Relaxed structures: Fd-3m LaRh2(111) on Fd-3m YRh2(111)

1 cell of LaRh2(111) on 1 of YRh2(111), with [01-1] along [10-1]; the film is strained by −1.9% and −1.9% in the plane and +1.8% along its normal. The learned potential PET-MAD placed the film on the substrate, for up to three pairs of terminations. DFT then relaxed up to 6 Å on each side of the interface, with the rest of the substrate held and the rest of the film rigid, and the same atoms of each slab alone.

The interface (6 La, 24 Rh and 6 Y atoms), relaxed in r2SCAN+rVV10:
36
Lattice="5.2905 0 0 -2.6452 4.5817 0 0 0 40.32" pbc="T T F"
Y 0.018 3.054 7.444
Rh 1.309 0.745 8.831
Rh 3.999 0.751 8.84
Rh 2.653 3.078 8.834
Y 0.001 3.056 10.57
Rh 2.645 1.528 10.912
Y -0.001 0 11.52
Rh 2.645 0 13.14
Rh -1.323 2.291 13.14
Rh 1.323 2.291 13.14
Y 5.284 0.005 14.769
Rh -0.007 3.06 15.291
Y 2.642 1.531 15.85
Rh 0 1.528 17.439
Rh -1.326 3.824 17.44
Rh 1.325 3.824 17.439
Y 2.64 1.536 19.107
Rh -0.002 0.007 19.626
La -0.002 3.063 20.244
Rh 1.328 0.772 21.831
Rh 3.97 0.771 21.834
Rh 2.649 3.06 21.833
La 0.007 3.062 23.525
Rh 2.655 1.531 24.072
La 0.015 0.005 24.679
Rh 2.66 0.01 26.316
Rh -1.316 2.298 26.307
Rh 1.33 2.299 26.313
La 0.014 0.004 27.99
Rh 0.011 3.06 28.55
La 2.659 1.53 29.204
Rh 0.015 1.544 30.785
Rh -1.3 3.818 30.795
Rh 1.327 3.815 30.785
La 2.659 1.53 32.648
Rh 0.006 0.013 32.858

The strained slab of Fd-3m LaRh2(111) alone (6 La and 12 Rh atoms), relaxed in r2SCAN+rVV10:
18
Lattice="5.2905 0 0 -2.6452 4.5817 0 0 0 25.6" pbc="T T F"
La 0.087 3.023 6.566
Rh 1.257 0.881 8.043
Rh 3.926 0.654 8.063
Rh 2.798 3.08 8.077
La -0.006 3.071 9.796
Rh 2.649 1.534 10.255
La 0.006 0.012 10.886
Rh 2.656 0.021 12.514
Rh -1.32 2.309 12.504
Rh 1.325 2.31 12.511
La 0.009 0.015 14.187
Rh 0.007 3.071 14.748
La 2.654 1.541 15.402
Rh 0.011 1.554 16.983
Rh -1.304 3.829 16.993
Rh 1.322 3.826 16.982
La 2.655 1.541 18.845
Rh 0.002 0.024 19.055

The interface (6 La, 24 Rh and 6 Y atoms), relaxed in r2SCAN+rVV10:
36
Lattice="5.2905 0 0 -2.6452 4.5817 0 0 0 40.32" pbc="T T F"
Rh 0.01 0.001 7.399
Y 0 3.045 7.85
Rh 2.638 3.037 9.445
Rh 1.336 0.755 9.456
Rh 3.96 0.768 9.45
Y 0 3.05 11.091
Rh 2.647 1.525 11.629
Y 2.645 4.577 12.115
Rh 2.645 0 13.786
Rh -1.323 2.291 13.786
Rh 1.323 2.291 13.786
Y 5.283 0.005 15.389
Rh -0.005 3.058 15.935
Y 2.644 1.529 16.483
Rh -0.002 1.524 18.076
Rh -1.33 3.824 18.076
Rh 1.327 3.822 18.076
Y 2.637 1.534 19.738
Rh 5.287 0.004 20.271
La -0.005 3.06 20.876
Rh 1.324 0.771 22.47
Rh 3.962 0.771 22.469
Rh 2.643 3.056 22.472
La -0.002 3.061 24.163
Rh 2.647 1.529 24.717
La 0.004 0.004 25.306
Rh 2.651 0.009 26.965
Rh -1.325 2.297 26.956
Rh 1.32 2.298 26.962
La 0.001 0.004 28.602
Rh 0.001 3.06 29.252
La 2.647 1.534 29.684
Rh 0.001 1.521 31.435
Rh -1.328 3.847 31.429
Rh 1.35 3.834 31.421
La 2.641 1.541 32.912

The strained slab of Fd-3m LaRh2(111) alone (6 La and 12 Rh atoms), relaxed in r2SCAN+rVV10:
18
Lattice="5.2905 0 0 -2.6452 4.5817 0 0 0 25.6" pbc="T T F"
Rh -0.001 0.009 6.518
La -0.012 3.064 6.8
Rh 1.32 0.782 8.616
Rh 3.954 0.777 8.623
Rh 2.635 3.058 8.614
La -0.008 3.068 10.264
Rh 2.643 1.536 10.844
La -0.003 0.012 11.415
Rh 2.644 0.018 13.101
Rh 1.314 2.307 13.097
Rh 3.959 2.305 13.091
La -0.006 0.013 14.738
Rh -0.005 3.068 15.388
La 2.64 1.542 15.819
Rh -0.006 1.529 17.571
Rh 1.344 3.842 17.556
Rh -1.335 3.855 17.564
La 2.635 1.549 19.047

The interface (6 La, 24 Rh and 6 Y atoms), relaxed in r2SCAN+rVV10:
36
Lattice="5.2905 0 0 -2.6452 4.5817 0 0 0 38.4" pbc="T T F"
Rh 1.311 0.756 6.601
Rh 3.977 0.752 6.596
Rh 2.642 3.064 6.599
Y -0.003 3.051 7.768
Rh 2.647 1.525 8.675
Y 2.644 4.578 9.119
Rh -1.303 2.3 10.762
Rh 1.306 2.297 10.766
Rh 0.001 4.558 10.763
Y 0 0 12.4
Rh 0.001 3.055 12.963
Y 2.649 1.526 13.376
Rh 0.009 1.533 15.11
Rh -1.306 3.812 15.108
Rh 1.325 3.813 15.103
Y 2.658 1.526 16.489
Rh -2.638 4.577 17.288
Y 0.007 3.062 18.106
Rh 2.647 1.551 19.138
La 0.008 0.018 19.847
Rh 2.656 0.015 21.36
Rh -1.309 2.31 21.361
Rh 1.327 2.316 21.36
La 0.008 0.021 23.071
Rh 0.007 3.073 23.59
La 2.656 1.548 24.177
Rh 0.011 1.554 25.846
Rh -1.319 3.843 25.843
Rh 1.326 3.842 25.837
La 2.652 1.549 27.484
Rh 0.008 0.023 28.133
La 0.008 3.079 28.565
Rh 1.356 0.797 30.302
Rh 3.968 0.81 30.31
Rh 2.652 3.066 30.317
La 0.002 3.086 31.794
